Relaxed structures from a DFT study of amorphous W65C35; melt-quenched

They can include metastable forms, forms that only their symmetry keeps from distorting, and reference structures, such as a clean host or a free molecule. Many lattices were held, and may come from another functional. Learned potentials proposed many of the starting structures, and made any amorphous part.

A cell of the glass (49 C and 91 W atoms), relaxed in PBEsol with its volume free:
140
Lattice="12.0395 0 0 0 12.0395 0 0 0 12.0395" pbc="T T T"
C 10.415 1.414 0.154
W 0.92 4.249 0.202
W 6.093 6.48 0.235
C 9.03 10.248 0.161
W 1.662 7.197 0.33
C 3.013 3.824 0.356
C 0.843 2.089 0.54
C 6.292 8.689 0.5
W 5.111 3.744 0.601
W 4.201 10.814 0.642
W 8.479 5.604 0.751
W 8.418 8.224 0.822
C 0.072 11.042 0.802
C 3.316 0.532 1.135
W 10.433 3.316 1.147
W 11.193 6.2 1.112
W 8.82 0.764 1.257
W 7.003 10.596 1.261
W 5.326 1.184 1.517
W 7.6 3.066 1.514
C 1.299 8.842 1.491
C 1.204 5.755 1.748
W 11.632 0.781 1.781
W 2.543 2.333 1.764
W 3.229 5.403 1.764
W 10.294 10.301 1.848
C 4.661 6.952 1.869
W 3.381 8.793 2.194
C 8.073 6.906 2.509
W 6.236 8.232 2.576
C 8.561 11.261 2.555
C 11.557 2.662 2.749
C 1.418 9.559 2.719
W 6.298 5.49 2.768
W 2.286 11.569 2.767
W 0.416 4.467 3.13
W 9.238 5.136 3.224
C 11.138 6.183 3.197
W 0.951 7.405 3.229
W 9.956 7.911 3.199
W 5.067 10.904 3.423
C 5.476 1.061 3.565
W 7.433 0.589 3.677
W 9.62 2.491 3.684
W 6.103 3.083 3.804
W 3.513 4.067 4.028
W 3.94 6.858 3.996
W 7.941 9.916 4.007
C 10.061 9.793 4.069
W 10.109 11.918 4.13
W 0.599 1.698 4.155
W 0.063 10.059 4.194
W 3.688 1.468 4.382
C 5.943 6.847 4.429
C 3.313 11.497 4.543
W 2.863 9.476 4.68
C 7.731 2.286 4.847
C 1.266 3.557 4.827
C 10.104 4.241 4.847
W 7.933 6.991 4.808
C 2.249 7.448 4.976
C 6.389 11.187 5.117
C 11.844 12.003 5.171
W 11.021 6.129 5.258
W 5.732 8.848 5.269
W 1.729 5.496 5.521
W 8.185 4.096 5.831
W 5.45 5.215 5.768
C 7.829 8.893 5.847
W 1.681 11.933 5.848
W 0.725 8.367 6.023
W 9.945 8.887 6.034
W 11.451 3.488 6.116
C 3.564 4.384 6.086
W 9.001 1.265 6.194
W 6.263 1.37 6.178
W 4.522 11.406 6.278
C 4.049 9.373 6.388
W 2.287 2.776 6.472
C 4.045 1.533 6.601
C 8.292 6.136 6.657
W 3.478 7.464 6.772
W 7.759 10.963 6.756
C 6.303 3.527 6.851
W 11.098 11.146 6.932
C 11.151 7.429 6.957
C 10.714 1.641 7.178
C 5.287 6.293 7.537
W 2.299 9.976 7.54
W 7.394 7.893 7.555
W 0.687 6.176 7.789
W 3.291 5.225 7.985
W 0.437 1.678 8.063
W 4.744 2.88 8.123
W 7.092 5.169 8.074
W 9.832 6.206 8.065
W 5.195 9.363 8.171
W 7.539 2.516 8.317
W 3.077 0.725 8.426
W 10.062 3.348 8.445
C 4.051 11.026 8.447
W 5.942 0.082 8.639
W 11.777 8.841 8.551
W 9.688 0.474 8.776
C 7.039 10.29 8.831
W 9.064 9.624 8.855
C 11.365 5.11 8.974
C 10.807 10.733 9.127
W 1.027 3.951 9.295
C 3.178 3.805 9.398
C 10.113 7.785 9.381
W 0.667 11.474 9.399
W 2.391 7.642 9.511
C 1.488 9.537 9.504
C 7.667 0.922 9.576
W 5.293 6.646 9.575
C 4.653 1.42 9.666
C 4.453 8.567 9.901
C 1.643 1.3 9.96
W 8.3 6.922 10.19
W 3.275 10.291 10.233
W 11.979 6.702 10.426
W 6.635 8.866 10.506
W 7.164 4.317 10.617
W 11.802 2.036 10.735
W 8.957 2.072 10.836
W 3.271 2.408 10.792
W 10.353 4.664 10.79
W 7.786 11.337 10.808
C 5.276 4.997 10.926
W 3.235 5.32 10.904
W 6.179 1.687 11.005
W 10.297 8.788 11.155
W 10.584 11.505 11.26
W 0.673 9.539 11.539
C 9.865 6.723 11.642
W 1.639 0.211 11.898
C 8.741 3.793 11.916
W 4.132 8.074 11.871
C 5.984 11.884 12.013

A cell of the glass (49 C and 91 W atoms), relaxed in PBEsol with its volume free:
140
Lattice="11.9838 0 0 0 11.9838 0 0 0 11.9838" pbc="T T T"
W 11.096 0.851 0.145
C 7.649 6.692 0.12
W 7.552 4.585 0.195
C 4.207 0.866 0.306
W 5.912 2.175 0.341
C 1.896 5.338 0.309
W 0.75 7.817 0.443
W 2.151 1.651 0.666
C 11.846 9.739 0.692
C 7.04 11.759 0.662
W 3.574 4.033 0.844
W 5.531 6.254 0.786
C 9.457 1.841 1.095
C 9.259 8.665 1.105
W 9.506 6.47 1.185
C 4.147 7.727 1.279
W 0.764 3.79 1.638
W 0.94 11.483 1.554
C 0.36 1.619 1.748
W 7.316 8.142 1.748
W 10.056 10.509 1.722
C 7.136 3.303 1.927
W 3.015 9.372 1.944
W 5.888 10.726 1.94
C 10.859 4.986 1.98
W 2.699 6.256 2.094
W 9.278 3.607 2.213
W 7.709 1.151 2.303
C 5.629 0.886 2.371
C 3.17 2.443 2.411
C 4.643 5.07 2.538
C 1.561 7.892 2.484
W 3.642 0.29 2.557
W 6.986 5.369 2.797
W 0.197 9.349 2.792
W 10.687 1.337 2.914
W 5.25 2.908 2.877
W 11.819 6.641 2.856
C 9.202 11.81 3.131
C 1.209 5.066 3.226
C 8.438 6.737 3.195
C 6.148 9.05 3.247
W 4.857 7.311 3.314
W 9.726 8.355 3.343
W 1.413 1.712 3.639
W 2.979 4.054 3.799
W 7.827 10.337 3.837
W 11.385 4.017 3.939
W 7.542 3.172 4.314
W 4.641 10.003 4.339
W 1.777 10.91 4.27
W 5.878 0.545 4.468
C 9.37 4.231 4.513
W 2.449 8.207 4.476
W 10.599 10.913 4.506
C 0.183 0.307 4.601
W 7.172 7.737 4.668
W 8.536 0.729 4.943
C 3.617 6.439 4.896
W 5.542 5.258 4.997
W 9.797 6.235 5
W 1.229 5.924 5.095
C 2.848 2.474 5.289
W 11.763 8.431 5.502
W 4.896 2.78 5.554
W 3.306 0.519 5.662
W 11.058 1.732 5.679
W 1.117 3.341 5.976
C 1.525 9.457 5.999
C 4.988 11.335 6.035
W 9.088 8.846 6.119
C 6.908 4.047 6.198
W 4.888 7.71 6.164
C 11.755 6.49 6.368
C 10.767 10.092 6.434
W 6.922 10.6 6.468
W 3.294 5.202 6.566
W 0.455 11.342 6.606
W 9.091 3.823 6.687
W 3.291 10.096 6.729
C 9.241 1.678 6.818
W 7.103 1.841 6.879
C 7.026 8.437 6.891
C 11.349 3.37 7.212
W 9.422 11.547 7.192
W 7.303 6.302 7.264
W 1.788 7.797 7.489
C 5.099 1.972 7.602
W 10.205 6.726 7.643
W 2.993 2.545 7.69
W 5.418 4.086 7.834
W 0.699 5.15 7.761
C 3.749 8.43 7.816
W 4.905 11.945 8.167
W 11.85 1.52 8.31
C 8.953 5.312 8.292
C 2.45 5.942 8.376
W 11.239 9.381 8.352
W 5.679 9.109 8.494
W 2.201 11.92 8.569
W 4.315 6.585 8.718
W 8.469 8.816 8.813
C 0.231 11.3 8.842
W 8.98 1.84 8.931
W 10.578 4.131 9.05
C 6.144 5.616 9.016
W 7.437 11.421 9.062
C 1.675 1.882 9.239
C 1.181 8.767 9.194
C 3.829 3.599 9.278
W 6.293 1.917 9.526
W 7.688 4.277 9.478
C 10.238 7.844 9.483
W 3.2 9.464 9.644
W 0.152 7.048 9.813
W 10.275 11.475 9.762
C 0.359 4.826 9.875
C 3.752 11.573 9.906
C 10.79 1.619 10.16
W 2.383 4.851 10.218
C 4.674 7.974 10.219
C 6.78 9.593 10.167
W 6.662 7.151 10.289
W 3.459 1.813 10.436
W 9.27 6.287 10.52
W 0.518 2.778 10.714
W 5.148 4.335 10.687
W 0.718 10.189 10.714
C 7.637 2.735 10.993
W 5.588 11.635 11.012
W 10.354 8.966 11.279
W 9.723 3.163 11.397
W 3.13 7.061 11.413
W 8.288 0.76 11.467
C 2.348 9.066 11.657
C 9.751 11.157 11.733
W 7.871 9.977 11.792
W 11.632 5.308 11.85
W 5.117 9.016 11.902
W 3.102 11.11 11.938

A cell of the glass (49 C and 91 W atoms), relaxed in PBEsol with its volume free:
140
Lattice="11.9795 0 0 0 11.9795 0 0 0 11.9795" pbc="T T T"
C 7.655 6.691 0.112
W 11.083 0.836 0.165
W 7.565 4.583 0.212
C 4.231 0.895 0.309
W 5.921 2.204 0.323
C 1.966 5.365 0.252
W 0.764 7.843 0.426
W 2.174 1.663 0.672
C 11.852 9.749 0.699
C 7.051 11.746 0.685
W 3.637 4.055 0.836
W 5.549 6.281 0.775
C 9.459 1.871 1.13
C 9.269 8.63 1.083
W 9.516 6.405 1.16
C 4.167 7.757 1.269
W 0.935 3.848 1.568
W 0.936 11.485 1.558
C 0.373 1.642 1.729
W 10.051 10.477 1.726
W 7.329 8.118 1.76
C 7.117 3.306 1.893
C 10.902 4.885 1.885
W 5.877 10.724 1.942
W 3.022 9.383 1.954
W 2.719 6.286 2.054
W 7.699 1.184 2.334
W 9.263 3.618 2.317
C 5.629 0.893 2.384
C 3.183 2.485 2.412
C 4.667 5.073 2.487
C 1.56 7.896 2.479
W 3.642 0.31 2.572
W 6.936 5.343 2.835
W 11.822 6.608 2.788
W 0.193 9.332 2.801
W 10.704 1.262 2.901
W 5.262 2.916 2.893
C 9.179 11.78 3.126
C 1.294 5.134 3.195
C 8.4 6.727 3.167
C 6.124 9.027 3.239
W 4.838 7.278 3.335
W 9.722 8.3 3.342
W 1.423 1.725 3.613
W 11.524 3.981 3.829
W 3.008 4.091 3.843
W 7.82 10.314 3.828
W 4.625 9.999 4.333
W 1.749 10.933 4.265
W 7.55 3.243 4.388
W 5.874 0.543 4.482
W 2.434 8.222 4.481
W 10.592 10.895 4.501
C 0.124 0.357 4.581
C 9.606 3.833 4.665
W 7.133 7.726 4.674
W 8.525 0.712 4.945
W 9.641 6.031 4.903
C 3.578 6.391 4.944
W 5.543 5.271 5.118
W 1.238 5.931 5.091
C 2.857 2.511 5.303
W 11.716 8.334 5.498
W 3.294 0.537 5.634
W 10.947 1.88 5.602
W 4.913 2.769 5.578
W 1.088 3.316 5.97
C 1.471 9.486 5.963
C 4.97 11.329 6.035
C 11.492 6.279 6.101
W 9.08 8.806 6.109
C 6.868 3.931 6.245
W 4.82 7.727 6.161
C 10.761 10.068 6.42
W 6.918 10.598 6.46
W 0.42 11.386 6.579
W 3.233 5.205 6.68
W 3.244 10.128 6.706
W 9.006 3.755 6.786
C 9.238 1.639 6.895
W 7.081 1.738 6.902
C 7.01 8.451 6.875
C 11.31 3.389 7.218
W 9.406 11.523 7.206
W 7.278 6.372 7.33
W 1.844 7.845 7.426
C 5.091 1.974 7.625
W 10.205 6.717 7.58
W 2.995 2.54 7.681
W 0.642 5.182 7.667
C 3.769 8.486 7.832
W 5.413 4.093 7.854
W 4.888 11.936 8.169
W 11.781 1.54 8.285
C 8.93 5.338 8.296
W 11.267 9.366 8.334
W 5.698 9.112 8.491
C 2.284 6.107 8.551
W 2.172 11.941 8.551
W 4.279 6.615 8.73
W 8.506 8.827 8.827
C 0.208 11.309 8.832
W 8.949 1.857 9.007
C 6.118 5.635 9.028
W 10.564 4.146 9.057
W 7.432 11.419 9.072
C 1.639 1.91 9.197
C 1.198 8.796 9.187
C 3.839 3.59 9.277
C 10.294 7.82 9.449
W 6.272 1.93 9.534
W 7.685 4.314 9.515
W 3.206 9.509 9.641
W 0.254 6.99 9.679
C 0.388 4.737 9.809
W 10.252 11.449 9.766
C 3.72 11.598 9.913
C 10.784 1.604 10.186
W 2.388 4.833 10.207
C 4.681 8.006 10.216
C 6.796 9.596 10.166
W 6.674 7.173 10.283
W 3.453 1.8 10.419
W 9.303 6.303 10.501
W 0.517 2.74 10.726
W 5.154 4.352 10.686
W 0.724 10.245 10.718
C 7.71 2.718 10.956
W 5.586 11.652 11.021
W 10.392 8.932 11.257
W 9.749 3.199 11.44
W 3.145 7.094 11.398
W 8.306 0.76 11.512
C 2.346 9.1 11.641
C 9.76 11.144 11.745
W 11.727 5.324 11.788
W 7.892 9.969 11.793
W 5.134 9.047 11.903
W 3.114 11.126 11.966

A cell of the glass (49 C and 91 W atoms), relaxed in PBEsol with its volume free:
140
Lattice="12.0202 0 0 0 12.0202 0 0 0 12.0202" pbc="T T T"
W 4.632 4.783 0.168
W 11.697 6.281 0.246
W 6.802 9.58 0.369
W 3.867 9.75 0.462
W 9.693 4.506 0.642
W 1.898 4.318 0.881
C 8.942 9.655 0.883
W 1.098 11.066 0.907
C 5.438 11.264 0.853
W 9.144 1.746 1.174
W 5.287 7.311 1.224
W 3.521 0.374 1.339
C 2.344 2.277 1.282
W 6.803 3.466 1.256
C 6.333 5.504 1.317
C 9.895 6.472 1.312
C 11.7 9.638 1.27
W 1.224 8.167 1.448
C 3.331 7.946 1.502
W 0.177 1.695 1.633
W 10.23 11.228 1.681
C 10.558 3.018 1.967
C 0.987 6.052 2.011
W 5.956 0.966 2.132
W 7.978 6.681 2.072
W 10.361 8.287 2.058
W 4.146 3.146 2.199
C 6.601 8.493 2.216
C 7.717 2.138 2.582
W 3.154 6.123 2.594
W 11.864 4.413 2.746
C 0.046 11.88 2.652
W 5.571 10.441 2.797
W 8.17 9.589 2.908
W 2.874 9.215 3.224
W 9.059 3.697 3.312
W 1.863 2.717 3.387
W 5.932 5.374 3.373
W 0.087 9.844 3.365
C 4.319 0.091 3.514
W 2.044 11.961 3.492
W 8.374 0.366 3.577
C 8.778 5.73 3.765
W 0.84 7.103 3.925
W 6.423 2.883 4.04
C 10.82 7.703 3.999
W 5.826 8.011 4.135
W 11.229 0.398 4.461
C 9.6 1.76 4.474
W 3.819 4.405 4.671
C 2.426 5.998 4.705
W 8.774 7.657 4.703
W 10.609 5.65 4.889
W 6.064 0.55 4.953
W 3.765 1.539 4.976
W 9.45 10.397 5.129
W 4.175 10.606 5.159
W 0.996 4.392 5.293
C 5.872 4.369 5.32
C 6.866 6.704 5.289
C 11.46 10.467 5.307
C 2.48 3.024 5.523
W 6.912 10.297 5.484
W 1.47 10.476 5.546
W 7.915 4.964 5.576
W 3.308 7.937 5.625
W 10.565 3.022 5.712
W 11.329 8.415 5.919
C 5.204 8.905 5.93
W 1.091 1.44 6.021
W 8.581 1.106 6.281
W 5.243 5.913 6.523
C 9.796 4.787 6.617
W 1.315 6.603 6.63
C 2.963 9.885 6.781
C 4.592 1.349 6.903
W 5.856 3.023 6.91
W 6.99 8.098 6.913
C 0.328 3.12 6.997
W 3.09 4.204 7.313
W 9.594 6.748 7.317
W 11.438 11.015 7.346
W 3.097 11.999 7.456
C 6.55 10.12 7.631
W 6.147 0.184 7.732
C 11.645 7.277 7.728
W 8.62 10.527 7.729
C 9.776 0.204 7.805
C 0.887 0.441 7.88
C 7.368 2.026 7.92
W 11.631 4.896 7.884
W 1.448 8.979 7.868
W 4.543 9.361 7.945
W 10.978 1.823 8.112
W 8.839 3.57 8.05
C 8.702 8.453 8.21
C 5.604 7.233 8.261
C 1.797 5.436 8.365
W 3.404 6.883 8.458
W 1.651 2.184 8.717
W 10.698 8.893 8.742
W 4.207 2.225 8.916
C 10.613 3.694 9.198
W 5.577 5.1 9.181
W 8.392 0.766 9.266
C 7.756 4.919 9.398
W 7.494 7.118 9.366
W 0.689 6.825 9.619
C 8.398 9.054 9.575
W 6.61 10.426 9.743
W 1.034 11.386 9.689
C 5.946 0.712 9.941
C 11.094 10.658 9.919
W 6.857 2.934 9.994
W 2.811 4.457 10.035
W 9.831 5.548 9.991
W 3.949 11.74 10.012
C 4.562 9.816 10.2
C 4.135 6.074 10.324
W 2.431 9.19 10.267
C 4.733 3.545 10.459
C 10.843 7.352 10.491
W 5.154 7.917 10.535
W 0.164 3.869 10.578
W 9.753 2.565 10.667
W 9.167 10.485 10.924
C 1.352 5.491 11.205
W 11.135 0.256 11.342
C 9.029 0.597 11.338
W 11.745 9.084 11.278
W 1.779 1.484 11.368
W 7.386 5.479 11.49
C 7.003 7.624 11.463
C 2.548 11.341 11.469
C 11.767 2.19 11.604
W 7.013 0.212 11.737
W 4.911 1.917 11.684
W 2.823 6.902 11.666
W 9.106 7.775 11.658
C 8.162 3.301 11.75
